Relaxed structures: Fm-3m TiN(100) on P3121 BiPO4(10-10)

5 cells of TiN(100) on 1 of BiPO4(10-10), with [031] along [0001]; the film is strained by +3.9% and −3.7% in the plane and +0.2% along its normal. The learned potential PET-MAD placed the film on the substrate, for up to three pairs of terminations. DFT then relaxed up to 6 Å on each side of the interface, with the rest of the substrate held and the rest of the film rigid, and the same atoms of each slab alone.

The interface (9 Bi, 30 N, 36 O, 9 P and 30 Ti atoms), relaxed in r2SCAN+rVV10:
114
Lattice="6.4439 0 0 0 6.9527 0 0 0 44.8" pbc="T T F"
O 3.153 1.684 6.938
O 5.156 0.03 7.229
P 4.288 1.018 7.92
Bi 1.471 1.079 8.114
O 5.227 2.149 8.478
O 3.207 4.657 8.973
O 3.348 0.53 9.101
O 1.252 2.926 9.205
Bi 5.245 3.725 9.944
P 2.279 3.914 9.946
O 3.275 3.067 10.822
O 1.354 4.789 10.812
O 5.623 1.936 11.306
O 0.816 0.257 12.241
O 5.333 4.829 12.162
P 0 1.528 12.549
Bi 3.222 1.666 12.789
O 1.028 2.611 12.924
O 3.268 6.088 12.904
Bi 1.074 5.143 13.039
P 4.296 5.004 13.279
O 3.454 3.75 13.557
O 5.416 1.31 13.675
O 5.138 5.39 14.504
O 2.99 1.289 14.978
O 1.12 6.508 15.174
Bi 5.37 0.144 15.925
P 2.148 0.421 15.925
O 3.176 6.508 16.676
O 1.306 1.289 16.871
O 5.602 5.39 17.346
O 5.323 1.31 18.174
O 0.842 3.75 18.293
P 0 5.004 18.57
Bi 3.222 5.143 18.811
O 3.268 2.611 18.926
O 1.028 6.088 18.945
Bi 1.074 1.666 19.06
P 4.303 1.537 19.313
O 3.477 0.268 19.6
O 5.412 4.794 19.699
O 5.135 1.962 20.534
O 2.931 4.73 20.997
O 1.059 2.991 21.157
Bi 5.472 3.767 21.863
P 2.031 3.928 21.972
O 3.049 3.105 22.8
O 1.058 4.761 22.788
O 5.404 2.159 23.394
O 1.135 0.95 23.602
Bi 3.283 1.157 24.022
P 0.016 1.603 24.373
O 5.694 0.535 25.194
O 0.486 2.793 25.222
Ti 5.653 0.264 27.146
Ti 0.452 3.133 27.119
Ti 3.046 1.731 27.164
N 4.971 2.42 27.246
N 2.42 3.793 27.189
N 6.274 5.169 27.169
N 3.683 6.546 27.164
N 1.137 0.968 27.25
Ti 4.336 4.485 27.313
Ti 1.774 5.834 27.315
N 5.629 0.294 29.265
Ti 1.101 1.031 29.305
N 3.05 1.699 29.271
Ti 5.005 2.353 29.309
N 0.47 3.101 29.266
Ti 2.405 3.715 29.326
N 4.332 4.485 29.284
Ti 6.268 5.18 29.329
N 1.769 5.86 29.282
Ti 3.69 6.638 29.311
Ti 5.637 0.289 31.393
N 1.116 1.008 31.436
Ti 3.045 1.705 31.403
N 4.981 2.387 31.436
Ti 0.458 3.109 31.403
N 2.403 3.776 31.441
Ti 4.336 4.489 31.386
N 6.271 5.175 31.443
Ti 1.767 5.85 31.384
N 3.693 6.575 31.435
N 5.627 0.307 33.52
Ti 1.114 1.003 33.549
N 3.049 1.698 33.52
Ti 4.981 2.393 33.549
N 0.472 3.088 33.52
Ti 2.403 3.784 33.549
N 4.338 4.479 33.52
Ti 6.269 5.174 33.549
N 1.76 5.869 33.52
Ti 3.692 6.565 33.549
Ti 5.624 0.307 35.63
Ti 3.047 1.698 35.63
Ti 0.469 3.089 35.63
Ti 4.335 4.479 35.63
Ti 1.758 5.87 35.63
N 1.115 1.003 35.651
N 4.981 2.393 35.651
N 2.404 3.784 35.651
N 6.27 5.175 35.651
N 3.693 6.565 35.651
Ti 1.115 1.004 37.631
Ti 4.981 2.395 37.631
Ti 2.404 3.785 37.631
Ti 6.27 5.176 37.631
Ti 3.692 6.566 37.631
N 5.628 0.305 37.816
N 3.05 1.696 37.816
N 0.472 3.086 37.816
N 4.339 4.477 37.816
N 1.761 5.867 37.816

The slab of P3121 BiPO4(10-10) alone (9 Bi, 36 O and 9 P atoms), relaxed in r2SCAN+rVV10:
54
Lattice="6.4439 0 0 0 6.9527 0 0 0 30.24" pbc="T T F"
O 3.153 1.684 6.681
O 5.156 0.03 6.972
P 4.288 1.018 7.663
Bi 1.471 1.079 7.857
O 5.227 2.149 8.221
O 3.207 4.657 8.717
O 3.348 0.53 8.845
O 1.252 2.926 8.948
Bi 5.245 3.725 9.687
P 2.279 3.914 9.689
O 3.275 3.067 10.566
O 1.354 4.789 10.555
O 5.623 1.936 11.05
O 5.333 4.829 11.905
O 0.816 0.257 11.985
P 0 1.528 12.293
Bi 3.222 1.666 12.533
O 3.268 6.088 12.648
O 1.028 2.611 12.667
Bi 1.074 5.143 12.782
P 4.296 5.004 13.023
O 3.454 3.75 13.301
O 5.416 1.31 13.419
O 5.138 5.39 14.247
O 2.99 1.289 14.722
O 1.12 6.508 14.917
Bi 5.37 0.144 15.668
P 2.148 0.421 15.668
O 3.176 6.508 16.419
O 1.306 1.289 16.615
O 5.602 5.39 17.089
O 5.323 1.31 17.918
O 0.842 3.75 18.036
P 0 5.004 18.314
Bi 3.222 5.143 18.554
O 3.268 2.611 18.669
O 1.028 6.088 18.689
Bi 1.074 1.666 18.804
P 4.353 1.591 19.069
O 5.405 4.8 19.444
O 3.542 0.312 19.48
O 5.234 2.039 20.226
O 1.158 3.323 20.635
O 3.069 4.937 20.951
O 1.149 0.542 21.189
P 2.225 3.824 21.66
Bi 5.738 3.754 21.779
O 3.199 2.683 22.03
Bi 3.125 0.388 22.117
O 5.696 6.323 22.446
P 0.288 0.478 22.536
O 6.013 1.813 22.813
O 1.398 4.355 22.804
O 1.454 0.283 23.551

The strained slab of Fm-3m TiN(100) alone (30 N and 30 Ti atoms), relaxed in r2SCAN+rVV10:
60
Lattice="6.4439 0 0 0 6.9527 0 0 0 24" pbc="T T F"
N 1.05 1.057 6.668
N 4.916 2.448 6.667
N 2.338 3.838 6.667
N 6.205 5.229 6.667
N 3.627 6.619 6.668
Ti 5.56 0.362 6.839
Ti 2.983 1.753 6.839
Ti 0.405 3.143 6.839
Ti 4.272 4.534 6.839
Ti 1.694 5.924 6.839
N 5.56 0.362 8.814
N 2.983 1.753 8.814
N 0.405 3.143 8.815
N 4.272 4.533 8.814
N 1.694 5.924 8.814
Ti 1.05 1.057 8.856
Ti 4.916 2.448 8.856
Ti 2.338 3.839 8.855
Ti 6.204 5.23 8.856
Ti 3.627 6.62 8.856
Ti 5.561 0.363 10.912
Ti 2.983 1.753 10.913
Ti 0.406 3.143 10.912
Ti 4.273 4.532 10.912
Ti 1.695 5.924 10.912
N 1.05 1.057 10.969
N 4.916 2.447 10.969
N 2.339 3.838 10.969
N 6.205 5.229 10.969
N 3.628 6.619 10.969
N 5.562 0.362 13.044
N 2.984 1.753 13.044
N 0.407 3.143 13.044
N 4.273 4.534 13.044
N 1.695 5.924 13.044
Ti 1.049 1.058 13.074
Ti 4.916 2.448 13.074
Ti 2.338 3.839 13.074
Ti 6.205 5.229 13.074
Ti 3.627 6.62 13.074
Ti 5.559 0.362 15.155
N 1.05 1.058 15.176
Ti 2.982 1.753 15.155
N 4.916 2.448 15.176
Ti 0.404 3.144 15.155
N 2.339 3.839 15.176
Ti 4.27 4.534 15.155
N 6.205 5.229 15.176
Ti 1.693 5.925 15.155
N 3.628 6.62 15.176
Ti 1.05 1.059 17.155
Ti 4.916 2.45 17.155
Ti 2.338 3.84 17.155
Ti 6.205 5.231 17.155
Ti 3.627 6.621 17.155
N 5.563 0.36 17.34
N 2.985 1.751 17.34
N 0.407 3.141 17.34
N 4.274 4.532 17.34
N 1.696 5.922 17.34
